Relaxed structures: La2Pd4P3

Films of La2Pd4P3 with (100) faces were cut to different thicknesses. Each has the bulk's composition, and bare surfaces. Indices refer to the conventional cell of the ordered crystal (I-4m2). The in-plane lattice was held at the bulk's, and all atoms relaxed.

The (100) surface of La2Pd4P3 (I-4m2), 4.2 Å film, relaxed in r2SCAN:
18
Lattice="4.1914 0 0 0 19.3735 0 0 0 15.0757" pbc="T T F"
Pd 0 0.05 6.377
Pd 2.096 15.766 6.428
Pd 0 9.649 6.495
P 2.096 18.133 6.538
P 2.096 1.337 6.591
Pd 2.096 3.752 6.671
P 0 4.824 6.687
La 2.096 7.081 6.735
La 2.096 12.058 6.671
La 0 16.768 8.34
La 0 2.371 8.404
Pd 0 13.439 8.405
P 2.096 14.511 8.389
P 0 8.447 8.537
P 0 11.024 8.485
Pd 0 6.079 8.648
Pd 2.096 19.336 8.581
Pd 2.096 9.737 8.699

The (100) surface of La2Pd4P3 (I-4m2), 4.2 Å film, relaxed in PBEsol:
18
Lattice="4.1512 0 0 0 19.1295 0 0 0 15.0757" pbc="T T F"
Pd 0 0.072 6.298
Pd 2.076 15.549 6.407
P 2.076 17.89 6.402
P 2.076 1.354 6.505
Pd 0 9.484 6.62
P 0 4.782 6.694
La 2.076 11.852 6.702
Pd 2.076 3.729 6.802
La 2.076 7.022 6.792
Pd 0 13.293 8.273
La 0 16.587 8.283
La 0 2.288 8.374
P 2.076 14.347 8.382
Pd 2.076 19.049 8.455
P 0 10.919 8.571
Pd 0 5.984 8.669
P 0 8.326 8.674
Pd 2.076 9.637 8.778

The (100) surface of La2Pd4P3 (I-4m2), 6.2 Å film, relaxed in r2SCAN:
27
Lattice="4.1914 0 0 0 19.3735 0 0 0 17.1513" pbc="T T F"
Pd 0 0.11 6.327
Pd 2.096 3.781 6.416
P 0 4.822 6.402
P 2.096 1.369 6.508
La 2.096 7.048 6.462
P 2.096 18.229 6.488
La 2.096 11.943 6.626
Pd 0 9.64 6.662
Pd 2.096 15.854 6.741
Pd 2.096 0.086 8.576
La 0 2.506 8.576
Pd 0 5.756 8.576
P 0 8.074 8.576
Pd 2.096 9.514 8.576
P 0 11.098 8.576
Pd 0 13.472 8.576
P 2.096 14.473 8.576
La 0 17.067 8.576
Pd 2.096 15.854 10.41
Pd 0 9.64 10.489
La 2.096 11.943 10.525
P 2.096 1.369 10.643
Pd 2.096 3.781 10.735
P 0 4.822 10.749
La 2.096 7.048 10.69
P 2.096 18.229 10.663
Pd 0 0.11 10.825

The (100) surface of La2Pd4P3 (I-4m2), 6.2 Å film, relaxed in PBEsol:
27
Lattice="4.1512 0 0 0 19.1295 0 0 0 17.1513" pbc="T T F"
Pd 0 0.102 6.372
P 0 4.773 6.408
P 2.076 1.37 6.528
Pd 2.076 3.748 6.48
La 2.076 6.979 6.488
P 2.076 17.971 6.495
La 2.076 11.815 6.642
Pd 0 9.51 6.676
Pd 2.076 15.628 6.741
Pd 2.076 0.069 8.576
La 0 2.466 8.576
Pd 0 5.672 8.576
P 0 7.976 8.576
Pd 2.076 9.414 8.576
P 0 10.953 8.576
Pd 0 13.305 8.576
P 2.076 14.285 8.576
La 0 16.839 8.576
Pd 2.076 15.628 10.41
Pd 0 9.51 10.475
La 2.076 11.815 10.509
P 2.076 1.37 10.623
Pd 2.076 3.748 10.671
P 0 4.773 10.743
La 2.076 6.979 10.663
P 2.076 17.971 10.656
Pd 0 0.102 10.78

The (100) surface of La2Pd4P3 (I-4m2), 8.3 Å film, relaxed in r2SCAN:
36
Lattice="4.1914 0 0 0 19.3735 0 0 0 19.227" pbc="T T F"
Pd 0 0.13 6.257
Pd 2.096 3.805 6.389
Pd 2.096 15.883 6.418
P 2.096 18.259 6.385
P 2.096 1.382 6.491
P 0 4.901 6.533
La 2.096 11.853 6.649
La 2.096 7.058 6.714
Pd 0 9.634 6.745
P 2.096 14.492 8.266
La 0 16.911 8.286
La 0 2.537 8.432
Pd 2.096 0.021 8.538
Pd 0 13.48 8.488
P 0 8.156 8.72
Pd 2.096 9.625 8.74
P 0 11.103 8.685
Pd 0 5.757 8.813
Pd 2.096 15.444 10.414
P 2.096 1.416 10.542
P 2.096 17.843 10.507
Pd 0 19.311 10.487
Pd 2.096 3.793 10.739
Pd 0 9.708 10.689
La 2.096 12.224 10.795
La 2.096 7.224 10.941
P 0 4.805 10.961
La 0 16.745 12.513
Pd 2.096 19.321 12.482
La 0 2.166 12.578
P 0 11.068 12.736
P 2.096 14.588 12.694
Pd 0 6.196 12.809
P 0 8.573 12.842
Pd 0 13.492 12.838
Pd 2.096 9.817 12.97

The (100) surface of La2Pd4P3 (I-4m2), 8.3 Å film, relaxed in PBEsol:
36
Lattice="4.1512 0 0 0 19.1295 0 0 0 19.227" pbc="T T F"
Pd 0 0.12 6.299
Pd 2.076 3.776 6.446
Pd 2.076 15.652 6.428
P 2.076 17.998 6.385
P 2.076 1.389 6.491
P 0 4.859 6.547
La 2.076 11.723 6.697
La 2.076 6.997 6.758
Pd 0 9.504 6.789
P 2.076 14.309 8.283
La 0 16.693 8.294
La 0 2.487 8.442
Pd 2.076 0.011 8.517
Pd 0 13.322 8.545
P 0 10.961 8.712
Pd 0 5.676 8.815
P 0 8.055 8.75
Pd 2.076 9.504 8.771
Pd 2.076 15.24 10.412
P 2.076 1.396 10.515
P 2.076 17.62 10.477
Pd 0 19.068 10.456
Pd 2.076 3.757 10.682
Pd 0 9.575 10.71
La 2.076 12.052 10.785
P 0 4.744 10.944
La 2.076 7.128 10.933
Pd 2.076 19.069 12.438
La 0 2.158 12.53
La 0 16.562 12.469
P 0 10.954 12.736
P 2.076 14.424 12.68
Pd 0 6.087 12.799
P 0 8.434 12.842
Pd 0 13.341 12.781
Pd 2.076 9.685 12.928
